Relaxed structures: Pn-3m Cu2O(110) on Fm-3m Cs2SnCl6(110)

3 cells of Cu2O(110) on 1 of Cs2SnCl6(110), with [1-11] along [1-10]; the film is strained by −0.9% and −0.9% in the plane and +1.7% along its normal. The learned potential PET-MAD placed the film on the substrate, for up to three pairs of terminations. DFT then relaxed up to 6 Å on each side of the interface, with the rest of the substrate held and the rest of the film rigid, and the same atoms of each slab alone.

The interface (30 Cl, 10 Cs, 96 Cu, 48 O and 5 Sn atoms), relaxed in r2SCAN+rVV10:
189
Lattice="7.2744 0 0 0 10.2876 0 0 0 56" pbc="T T F"
Cl 5.512 0.003 6.596
Cl 1.758 10.284 6.597
Cl 0.001 2.454 8.323
Cl 7.268 7.829 8.317
Sn 7.272 10.285 8.258
Cs 3.639 2.467 8.36
Cs 3.639 7.818 8.35
Cl 1.714 10.283 10.048
Cl 5.558 10.285 10.047
Cl 1.918 5.147 10.205
Cl 5.355 5.141 10.203
Cs 0.002 2.559 11.948
Cs 0.002 7.729 11.947
Cl 3.631 2.695 11.958
Sn 3.638 5.145 11.963
Cl 3.639 7.597 11.959
Cl 1.904 5.144 13.694
Cl 5.371 5.144 13.694
Cl 1.734 0 13.864
Cl 5.541 0 13.864
Sn 0 0 15.598
Cl 0 2.452 15.598
Cs 3.637 2.572 15.598
Cs 3.637 7.716 15.598
Cl 0 7.836 15.598
Cl 1.734 0 17.331
Cl 5.541 0 17.331
Cl 1.904 5.144 17.501
Cl 5.371 5.144 17.501
Cl 3.639 7.63 19.052
Sn 3.637 5.151 19.235
Cs 7.273 7.736 19.201
Cs 0.015 2.601 19.348
Cl 3.638 2.727 19.286
Cl 1.915 5.278 20.976
Cl 5.351 5.273 20.984
Cl 5.556 1.02 21.935
Cl 1.756 0.955 21.992
Cs 3.619 8.326 22.296
Cl 7.163 8.197 22.659
Sn 7.239 0.24 23.622
Cs 3.61 3.404 23.698
Cl 7.17 3.471 24.678
Cl 2.491 6.514 24.821
Cl 4.037 0.101 24.88
Cu 6.454 2.155 26.201
Cu 1.393 5.493 26.302
Cu 3.642 9.028 26.432
O 4.228 4.353 27.237
O 6.727 7.872 27.337
O 1.978 1.147 27.438
O 5.653 1.063 27.479
Cu 6.012 4.418 27.548
Cu 6.144 9.572 27.524
Cu 3.792 1.105 27.586
O 0.578 4.509 27.641
Cu 3.657 6.052 27.56
Cu 1.242 7.825 27.617
Cu 1.281 2.797 27.654
O 3.095 7.814 27.709
Cu 3.734 3.616 28.812
Cu 1.403 0.317 28.927
Cu 6.179 7.11 28.876
Cu 6.237 1.958 28.97
Cu 1.294 5.419 29.055
Cu 3.787 8.789 29.094
Cu 3.817 1.194 30.456
O 6.815 2.847 30.481
Cu 1.381 2.879 30.474
O 3.219 2.929 30.454
Cu 6.228 4.583 30.484
O 1.998 6.296 30.51
Cu 3.828 6.301 30.497
O 5.658 6.323 30.466
Cu 1.399 8.03 30.491
Cu 6.258 9.748 30.481
O 0.813 9.764 30.459
O 4.428 9.754 30.519
Cu 1.381 0.293 31.992
Cu 6.231 2.008 31.991
Cu 3.806 3.722 31.992
Cu 1.381 5.437 31.991
Cu 6.231 7.152 31.992
Cu 3.806 8.866 31.991
O 1.972 1.131 33.515
Cu 3.805 1.154 33.514
O 5.638 1.174 33.515
Cu 1.379 2.866 33.516
O 0.789 4.603 33.515
O 4.397 4.56 33.515
Cu 6.23 4.583 33.514
Cu 3.804 6.295 33.516
Cu 1.38 8.012 33.514
O 3.213 8.032 33.515
O 6.821 7.989 33.515
Cu 6.229 9.724 33.516
Cu 1.381 0.293 35.038
Cu 6.231 2.008 35.039
Cu 3.806 3.722 35.038
Cu 1.381 5.437 35.039
Cu 6.231 7.152 35.038
Cu 3.806 8.866 35.039
Cu 3.804 1.151 36.563
O 6.821 2.845 36.562
Cu 1.38 2.868 36.562
O 3.213 2.888 36.562
Cu 6.229 4.581 36.563
O 1.972 6.275 36.562
Cu 3.805 6.297 36.562
O 5.638 6.317 36.562
Cu 1.379 8.01 36.563
O 0.789 9.747 36.562
O 4.397 9.704 36.562
Cu 6.23 9.726 36.562
Cu 1.381 0.293 38.087
Cu 6.231 2.008 38.085
Cu 3.806 3.722 38.087
Cu 1.381 5.437 38.085
Cu 6.231 7.152 38.087
Cu 3.806 8.866 38.085
O 1.972 1.131 39.61
Cu 3.805 1.154 39.609
O 5.638 1.174 39.61
Cu 1.379 2.866 39.611
O 0.789 4.603 39.61
O 4.397 4.56 39.61
Cu 6.23 4.583 39.609
Cu 3.804 6.295 39.611
Cu 1.38 8.012 39.609
O 3.213 8.032 39.61
O 6.821 7.989 39.61
Cu 6.229 9.724 39.611
Cu 1.381 0.293 41.133
Cu 6.231 2.008 41.134
Cu 3.806 3.722 41.133
Cu 1.381 5.437 41.134
Cu 6.231 7.152 41.133
Cu 3.806 8.866 41.134
Cu 3.804 1.151 42.658
O 6.821 2.845 42.657
Cu 1.38 2.868 42.656
O 3.213 2.888 42.657
Cu 6.229 4.581 42.658
O 1.972 6.275 42.657
Cu 3.805 6.297 42.656
O 5.638 6.317 42.657
Cu 1.379 8.01 42.658
O 0.789 9.747 42.657
O 4.397 9.704 42.657
Cu 6.23 9.726 42.656
Cu 1.381 0.293 44.182
Cu 6.231 2.008 44.18
Cu 3.806 3.722 44.182
Cu 1.381 5.437 44.18
Cu 6.231 7.152 44.182
Cu 3.806 8.866 44.18
O 1.982 1.156 45.668
Cu 3.819 1.2 45.69
O 5.658 1.211 45.72
Cu 1.416 2.905 45.692
O 0.808 4.64 45.72
O 4.406 4.585 45.668
Cu 6.244 4.629 45.69
Cu 3.84 6.334 45.692
O 6.831 8.014 45.668
Cu 1.394 8.059 45.69
O 3.233 8.069 45.72
Cu 6.265 9.764 45.692
Cu 1.299 0.191 47.087
Cu 3.724 3.62 47.087
Cu 6.149 7.05 47.087
Cu 6.267 2.082 47.239
Cu 1.417 5.511 47.239
Cu 3.842 8.941 47.239
Cu 3.985 1.264 48.576
Cu 1.394 3.096 48.572
Cu 6.41 4.693 48.576
Cu 3.819 6.526 48.572
Cu 1.56 8.122 48.576
Cu 6.243 9.955 48.572
O 6.877 2.959 48.709
O 2.028 6.388 48.709
O 4.452 9.817 48.709
O 3.224 2.936 48.765
O 5.649 6.365 48.765
O 0.799 9.795 48.765
Cu 1.815 0.942 49.426
Cu 4.24 4.371 49.426
Cu 6.665 7.8 49.426

The strained slab of Pn-3m Cu2O(110) alone (96 Cu and 48 O atoms), relaxed in r2SCAN+rVV10:
144
Lattice="7.2744 0 0 0 10.2876 0 0 0 35.84" pbc="T T F"
Cu 6.733 2.536 6.607
Cu 3.865 9.495 6.613
Cu 2.026 6.306 6.732
O 1.036 4.812 7.118
O 3.098 7.853 7.128
O 5.503 1.286 7.227
O 1.898 1.307 7.256
Cu 3.693 1.411 7.345
Cu 1.604 3.085 7.314
O 6.764 8.202 7.344
O 4.706 4.599 7.357
Cu 6.492 4.769 7.355
Cu 6.127 9.87 7.385
Cu 4.237 6.352 7.57
Cu 1.292 8.394 7.574
Cu 1.368 0.437 8.782
Cu 3.98 3.785 8.811
Cu 6.259 7.294 8.832
Cu 6.071 1.888 8.922
Cu 1.373 5.335 8.91
Cu 3.632 8.59 8.866
Cu 3.792 1.13 10.284
O 6.858 2.821 10.315
Cu 1.42 2.892 10.291
O 3.258 2.899 10.273
Cu 6.316 4.579 10.308
Cu 3.839 6.305 10.306
O 5.687 6.307 10.295
Cu 1.366 8.062 10.294
O 4.327 9.651 10.251
O 0.752 9.807 10.279
Cu 6.175 9.758 10.29
O 1.993 6.322 10.351
Cu 1.383 0.286 11.819
Cu 6.232 2 11.817
Cu 3.808 3.715 11.819
Cu 1.383 5.429 11.817
Cu 6.232 7.144 11.819
Cu 3.808 8.859 11.817
O 1.974 1.123 13.342
Cu 3.806 1.146 13.341
O 5.64 1.166 13.341
Cu 1.381 2.858 13.343
O 0.79 4.595 13.341
O 4.398 4.553 13.342
Cu 6.231 4.575 13.341
Cu 3.806 6.288 13.343
Cu 1.382 8.004 13.341
O 3.215 8.024 13.341
O 6.823 7.982 13.342
Cu 6.23 9.717 13.343
Cu 1.383 0.286 14.865
Cu 6.232 2 14.866
Cu 3.808 3.715 14.865
Cu 1.383 5.429 14.866
Cu 6.232 7.144 14.865
Cu 3.808 8.859 14.866
Cu 3.806 1.144 16.39
O 6.823 2.838 16.389
Cu 1.382 2.861 16.388
O 3.215 2.881 16.389
Cu 6.23 4.573 16.39
O 1.974 6.267 16.389
Cu 3.806 6.29 16.388
O 5.64 6.31 16.389
Cu 1.381 8.002 16.39
O 0.79 9.739 16.389
O 4.398 9.696 16.389
Cu 6.231 9.719 16.388
Cu 1.383 0.286 17.913
Cu 6.232 2 17.912
Cu 3.808 3.715 17.913
Cu 1.383 5.429 17.912
Cu 6.232 7.144 17.913
Cu 3.808 8.859 17.912
O 1.974 1.123 19.436
Cu 3.806 1.146 19.436
O 5.64 1.166 19.436
Cu 1.381 2.858 19.438
O 0.79 4.595 19.436
O 4.398 4.553 19.436
Cu 6.231 4.575 19.436
Cu 3.806 6.288 19.438
Cu 1.382 8.004 19.436
O 3.215 8.024 19.436
O 6.823 7.982 19.436
Cu 6.23 9.717 19.438
Cu 1.383 0.286 20.959
Cu 6.232 2 20.961
Cu 3.808 3.715 20.959
Cu 1.383 5.429 20.961
Cu 6.232 7.144 20.959
Cu 3.808 8.859 20.961
Cu 3.806 1.144 22.485
O 6.823 2.838 22.484
Cu 1.382 2.861 22.483
O 3.215 2.881 22.484
Cu 6.23 4.573 22.485
O 1.974 6.267 22.484
Cu 3.806 6.29 22.483
O 5.64 6.31 22.484
Cu 1.381 8.002 22.485
O 0.79 9.739 22.484
O 4.398 9.696 22.484
Cu 6.231 9.719 22.483
Cu 1.383 0.286 24.008
Cu 6.232 2 24.007
Cu 3.808 3.715 24.008
Cu 1.383 5.429 24.007
Cu 6.232 7.144 24.008
Cu 3.808 8.859 24.007
O 1.983 1.149 25.495
Cu 3.821 1.193 25.517
O 5.659 1.204 25.547
Cu 1.417 2.898 25.519
O 0.81 4.633 25.547
O 4.408 4.578 25.495
Cu 6.245 4.622 25.517
Cu 3.842 6.327 25.519
O 6.833 8.007 25.495
Cu 1.396 8.051 25.517
O 3.234 8.062 25.547
Cu 6.267 9.756 25.519
Cu 1.301 0.184 26.914
Cu 3.726 3.613 26.914
Cu 6.151 7.042 26.914
Cu 6.269 2.075 27.065
Cu 1.419 5.504 27.065
Cu 3.844 8.933 27.065
Cu 3.987 1.256 28.402
Cu 1.395 3.089 28.399
Cu 6.412 4.686 28.402
Cu 3.82 6.518 28.399
Cu 1.562 8.115 28.402
Cu 6.245 9.947 28.399
O 6.879 2.952 28.535
O 2.029 6.381 28.535
O 4.454 9.81 28.535
O 3.226 2.929 28.592
O 5.651 6.358 28.592
O 0.801 9.787 28.592
Cu 1.817 0.934 29.253
Cu 4.242 4.363 29.253
Cu 6.667 7.792 29.253
